Relaxed structures: Fm-3m NdSb(100) on Pm-3m NbIr3(100)

4 cells of NdSb(100) on 5 of NbIr3(100), with [01-1] along [012]; the film is strained by −3.8% and −3.8% in the plane and +0.4% along its normal. The learned potential PET-MAD placed the film on the substrate, for up to three pairs of terminations. DFT then relaxed up to 6 Å on each side of the interface, with the rest of the substrate held and the rest of the film rigid, and the same atoms of each slab alone.

The interface (45 Ir, 15 Nb, 16 Nd and 16 Sb atoms), relaxed in r2SCAN+rVV10:
92
Lattice="3.8878 7.7755 0 -7.7755 3.8878 0 0 0 35.84" pbc="T T F"
Ir -1.941 1.939 6.941
Nb -7.77 3.886 6.923
Nb -3.882 3.886 6.923
Nb 0.006 3.886 6.923
Ir -5.828 5.827 6.941
Ir -1.941 5.827 6.941
Ir 1.947 5.827 6.941
Nb -3.882 7.774 6.923
Nb 0.006 7.774 6.923
Ir -1.941 9.715 6.941
Ir 0.002 1.939 8.809
Ir -5.829 3.886 8.809
Ir -1.942 3.886 8.809
Ir -3.886 5.826 8.809
Ir 0.002 5.826 8.809
Ir -5.829 7.774 8.809
Ir -1.942 7.774 8.809
Ir 1.946 7.774 8.809
Ir -3.886 9.714 8.809
Ir 0.002 9.714 8.809
Ir -1.944 1.942 10.771
Nb -7.773 3.888 10.82
Nb -3.886 3.888 10.82
Nb 0.002 3.888 10.82
Ir -5.832 5.83 10.771
Ir -1.944 5.83 10.771
Ir 1.944 5.83 10.771
Nb -3.886 7.775 10.82
Nb 0.002 7.775 10.82
Ir -1.944 9.718 10.771
Ir -3.883 1.948 12.703
Ir -0.003 1.938 12.703
Ir -5.83 3.887 12.722
Ir -1.938 3.882 12.703
Ir 1.946 3.892 12.695
Ir -3.893 5.832 12.694
Ir 0.001 5.83 12.722
Ir -1.944 7.769 12.694
Ir 1.94 7.779 12.703
Ir -3.881 9.717 12.695
Nb -0.024 0.019 14.727
Ir -1.943 1.943 14.672
Nb -3.861 3.867 14.728
Nb -0.019 3.861 14.728
Ir 1.987 5.809 14.666
Ir -5.809 5.873 14.666
Ir -1.985 5.852 14.666
Nb 0.021 7.8 14.727
Ir -1.964 9.676 14.666
Nb -3.887 7.775 14.799
Ir -5.831 3.887 16.411
Ir 0.001 5.831 16.411
Ir -0.012 1.958 16.565
Ir -1.958 3.873 16.565
Ir 1.909 3.917 16.567
Ir -3.916 5.794 16.566
Ir -1.907 7.745 16.566
Ir 1.961 7.788 16.565
Ir 0.015 9.703 16.565
Ir -3.857 9.755 16.566
Sb 0.966 2.905 18.928
Sb -2.906 4.848 18.928
Sb 2.915 6.814 18.928
Sb -0.956 8.748 18.929
Nd -3.884 7.774 18.993
Nd -1.941 1.942 19.122
Nd -5.825 3.883 19.149
Nd 0.006 5.827 19.149
Nd 0.979 2.91 22.231
Nd -2.909 4.859 22.231
Nd 2.918 6.797 22.231
Sb -3.884 7.772 22.225
Nd -0.971 8.746 22.231
Sb -1.94 1.94 22.278
Sb -5.827 3.884 22.299
Sb 0.005 5.828 22.299
Sb 0.976 2.912 25.438
Sb -2.911 4.856 25.438
Sb 2.92 6.8 25.438
Sb -0.967 8.744 25.438
Nd -1.939 1.938 25.454
Nd -5.827 3.882 25.454
Nd 0.005 5.826 25.454
Nd -3.883 7.77 25.454
Nd 0.978 2.918 28.651
Nd -2.91 4.862 28.651
Nd 2.921 6.806 28.651
Nd -0.966 8.75 28.651
Sb -1.94 1.947 28.826
Sb -5.828 3.89 28.826
Sb 0.004 5.834 28.826
Sb -3.884 7.778 28.826

The strained slab of Fm-3m NdSb(100) alone (16 Nd and 16 Sb atoms), relaxed in r2SCAN+rVV10:
32
Lattice="3.8878 7.7755 0 -7.7755 3.8878 0 0 0 23.04" pbc="T T F"
Sb 0.981 2.901 6.639
Sb -2.907 4.845 6.639
Sb 2.925 6.788 6.639
Sb -0.963 8.732 6.639
Nd -1.935 1.929 6.834
Nd -5.823 3.873 6.834
Nd 0.009 5.817 6.834
Nd -3.879 7.76 6.834
Nd 0.981 2.9 9.92
Nd -2.907 4.844 9.92
Nd 2.925 6.788 9.92
Nd -0.963 8.732 9.92
Sb -1.935 1.928 9.971
Sb -5.823 3.872 9.971
Sb 0.009 5.816 9.971
Sb -3.879 7.76 9.971
Nd -1.935 1.925 13.166
Sb 0.981 2.899 13.15
Nd -5.823 3.869 13.166
Sb -2.907 4.843 13.15
Nd 0.009 5.813 13.166
Sb 2.925 6.787 13.15
Nd -3.879 7.757 13.166
Sb -0.963 8.731 13.15
Nd 0.982 2.905 16.363
Nd -2.906 4.849 16.363
Nd 2.926 6.793 16.363
Nd -0.962 8.737 16.363
Sb -1.936 1.934 16.539
Sb -5.823 3.878 16.539
Sb 0.008 5.822 16.539
Sb -3.879 7.765 16.539

The interface (45 Ir, 15 Nb, 16 Nd and 16 Sb atoms), relaxed in r2SCAN+rVV10:
92
Lattice="3.8878 7.7755 0 -7.7755 3.8878 0 0 0 35.84" pbc="T T F"
Ir -3.885 1.945 6.769
Ir 0.003 1.945 6.769
Ir -5.828 3.885 6.77
Ir -1.94 3.885 6.77
Ir -3.885 5.832 6.769
Ir 0.003 5.832 6.769
Ir -5.828 7.773 6.77
Ir -1.94 7.773 6.77
Ir 1.948 7.773 6.77
Ir -3.885 9.72 6.769
Nb -7.774 3.889 8.533
Nb -3.886 3.889 8.533
Nb 0.002 3.889 8.533
Nb -3.886 7.777 8.533
Nb 0.002 7.777 8.533
Ir -1.944 1.942 8.593
Ir -5.832 5.83 8.593
Ir -1.944 5.83 8.593
Ir 1.943 5.83 8.593
Ir -1.944 9.718 8.593
Ir 0 1.942 10.571
Ir -5.833 3.887 10.571
Ir -1.945 3.887 10.571
Ir 1.943 3.887 10.571
Ir -3.888 5.83 10.571
Ir 0 5.83 10.571
Ir -1.945 7.775 10.571
Ir 1.943 7.775 10.571
Ir -3.888 9.718 10.571
Ir 0 9.718 10.571
Ir -1.945 1.943 12.496
Nb -3.89 3.897 12.453
Nb 0.01 3.888 12.453
Ir -5.826 5.839 12.502
Ir -1.952 5.837 12.502
Ir 1.951 5.825 12.502
Nb -3.888 7.775 12.451
Nb -0.011 7.773 12.453
Ir -1.95 9.711 12.502
Nb -3.887 11.652 12.453
Ir 0.004 1.935 14.461
Ir -3.893 1.951 14.462
Ir -5.832 3.887 14.452
Ir -1.937 3.892 14.462
Ir -3.872 5.846 14.5
Ir -0.001 5.831 14.452
Ir -5.817 7.758 14.5
Ir -1.96 7.792 14.5
Ir 1.935 7.77 14.461
Ir -3.906 9.703 14.5
Nb -0.018 0.026 16.262
Nb -3.872 3.86 16.262
Nb -0.028 3.87 16.262
Nb 0.026 7.792 16.263
Ir -1.944 1.943 16.427
Ir -5.838 5.833 16.379
Ir -1.948 5.826 16.379
Ir 1.945 5.837 16.379
Ir -1.939 9.716 16.379
Nb -3.889 7.775 16.512
Sb -5.835 3.887 18.399
Sb -0.004 5.83 18.399
Sb -1.951 1.945 19.059
Nd 1.013 2.899 19.147
Nd -2.906 4.91 19.147
Nd 2.896 6.758 19.146
Nd -1.026 8.76 19.147
Sb -3.895 7.777 19.343
Nd -1.951 1.943 22.272
Sb 0.961 2.91 22.337
Sb -2.918 4.855 22.338
Sb 2.904 6.807 22.337
Sb -0.975 8.752 22.338
Nd -5.839 3.887 22.383
Nd -0.007 5.831 22.383
Nd -3.895 7.775 22.39
Sb -1.951 1.944 25.532
Nd 0.965 2.914 25.548
Sb -5.839 3.888 25.532
Nd -2.923 4.858 25.548
Sb -0.007 5.832 25.532
Nd 2.909 6.801 25.548
Sb -3.895 7.776 25.532
Nd -0.979 8.745 25.548
Nd -1.95 1.95 28.744
Nd -5.838 3.893 28.744
Nd -0.006 5.837 28.744
Nd -3.894 7.781 28.744
Sb 0.964 2.922 28.92
Sb -2.924 4.866 28.92
Sb 2.908 6.81 28.92
Sb -0.98 8.754 28.92
